Relaxed surfaces of MgAl2O4 (Fd-3m)

Miller indices refer to the conventional cell with roughly a = 8.1 Å. A slab's termination, or an adsorbate's site, needn't be the most stable one. Unless it was free, the lattice is the bulk crystal's, which may come from another functional.

A (100) slab (40 Al, 20 Mg and 80 O atoms), relaxed in r2SCAN with the first 54 atoms held:
140
Lattice="5.7166 0 0 0 11.4333 0 0 0 34.5314" pbc="T T F"
O 1.584 4.287 14.124
O 4.132 4.287 14.124
O 1.584 10.004 14.124
O 4.132 10.004 14.124
Al 2.858 0 14.234
Al 2.858 2.858 14.234
Al 2.858 5.717 14.234
Al 2.858 8.575 14.234
O 1.584 1.429 14.344
O 4.132 1.429 14.344
O 1.584 7.146 14.344
O 4.132 7.146 14.344
Mg 0 4.287 15.245
Mg 0 10.004 15.245
O 2.858 0.155 16.145
O 2.858 2.703 16.145
O 2.858 5.872 16.145
O 2.858 8.42 16.145
Al 1.429 1.429 16.255
Al 4.287 1.429 16.255
Al 1.429 7.146 16.255
Al 4.287 7.146 16.255
O 0 0.155 16.365
O 0 2.703 16.365
O 0 5.872 16.365
O 0 8.42 16.365
Mg 2.858 4.287 17.266
Mg 2.858 10.004 17.266
O 1.274 1.429 18.166
O 4.443 1.429 18.166
O 1.274 7.146 18.166
O 4.443 7.146 18.166
Al 0 0 18.276
Al 0 2.858 18.276
Al 0 5.717 18.276
Al 0 8.575 18.276
O 1.274 4.287 18.386
O 4.443 4.287 18.386
O 1.274 10.004 18.386
O 4.443 10.004 18.386
Mg 2.858 1.429 19.287
Mg 2.858 7.146 19.287
O 0 3.014 20.188
O 0 5.561 20.188
O 0 8.73 20.188
O 0 11.278 20.188
Al 1.429 4.287 20.297
Al 4.287 4.287 20.297
Al 1.429 10.004 20.297
Al 4.287 10.004 20.297
O 2.858 3.014 20.407
O 2.858 5.561 20.407
O 2.858 8.73 20.407
O 2.858 11.278 20.407
Mg 1.033 10.004 7.78
O 2.622 0.069 8.016
O 2.623 8.506 8.016
O 2.837 2.534 8.066
O 2.838 6.041 8.066
O 5.621 0.098 8.235
O 5.622 8.477 8.235
Al 4.212 1.399 8.3
Al 1.415 1.46 8.315
O 5.668 2.567 8.264
O 5.668 6.008 8.264
Al 1.416 7.115 8.315
Al 4.212 7.176 8.3
Mg 2.844 4.288 8.914
Mg 3.084 10.004 9.182
O 4.406 1.357 10.139
Al 5.68 2.894 10.121
Al 5.68 5.681 10.121
O 4.406 7.218 10.139
Al 0.001 0.006 10.246
O 1.227 1.407 10.151
O 1.273 4.287 10.233
O 4.387 4.287 10.245
O 1.227 7.168 10.151
Al 0.001 8.569 10.246
O 1.306 10.004 10.211
O 4.504 10.004 10.38
Mg 2.825 1.441 11.234
Mg 2.826 7.134 11.234
O 5.695 3.023 12.062
O 5.695 5.552 12.062
O 0.042 8.739 12.132
O 0.042 11.27 12.132
Al 1.417 4.287 12.17
Al 4.267 4.287 12.179
Al 1.458 10.004 12.223
O 2.843 3.019 12.324
O 2.843 5.556 12.324
O 2.874 8.736 12.326
Al 4.314 10.004 12.255
O 2.874 11.273 12.326
Mg 0.001 1.457 13.215
Mg 0.001 7.118 13.215
Mg 0 1.429 21.302
Mg 0 7.146 21.302
O 1.58 4.287 22.201
O 4.137 4.287 22.201
O 1.592 10.004 22.209
O 4.125 10.004 22.209
Al 2.858 2.872 22.32
Al 2.858 5.703 22.32
Al 2.858 8.586 22.346
Al 2.858 11.422 22.346
O 1.591 1.436 22.421
O 4.126 1.436 22.421
O 1.591 7.139 22.421
O 4.125 7.139 22.421
Mg 0 4.287 23.317
Mg 0 10.004 23.291
O 2.858 2.745 24.241
O 2.858 5.829 24.241
O 2.858 0.207 24.283
Al 1.44 1.456 24.303
Al 4.276 1.456 24.303
Al 1.44 7.119 24.302
Al 4.276 7.119 24.302
O 2.858 8.368 24.283
O 0 0.165 24.36
O 0 2.683 24.414
O 0 5.892 24.414
O 0 8.41 24.36
Mg 2.858 4.287 25.539
Al 0 2.917 26.249
Al 0 5.658 26.249
Al 0 8.637 26.173
Al 0 11.371 26.173
Mg 2.858 0.016 26.29
O 1.259 1.333 26.278
O 4.458 1.333 26.278
O 1.259 7.242 26.278
O 4.458 7.242 26.278
Mg 2.858 8.559 26.29
O 1.194 4.287 26.48
O 4.523 4.287 26.48
O 1.279 10.004 26.504
O 4.437 10.004 26.504
